Relaxed crystal structures

Ti6CoSb (Pm-3), relaxed in r2SCAN:
{"group": "Pm-3", "cell": {"a": 5.068}, "sites": [["Ti", "6f", 0.2354, 0, 0.5], ["Co", "1a", 0, 0, 0], ["Sb", "1b", 0.5, 0.5, 0.5]]}

V6CoSb (Pm-3), relaxed in r2SCAN:
{"group": "Pm-3", "cell": {"a": 4.788}, "sites": [["V", "6f", 0.2361, 0, 0.5], ["Co", "1a", 0, 0, 0], ["Sb", "1b", 0.5, 0.5, 0.5]]}
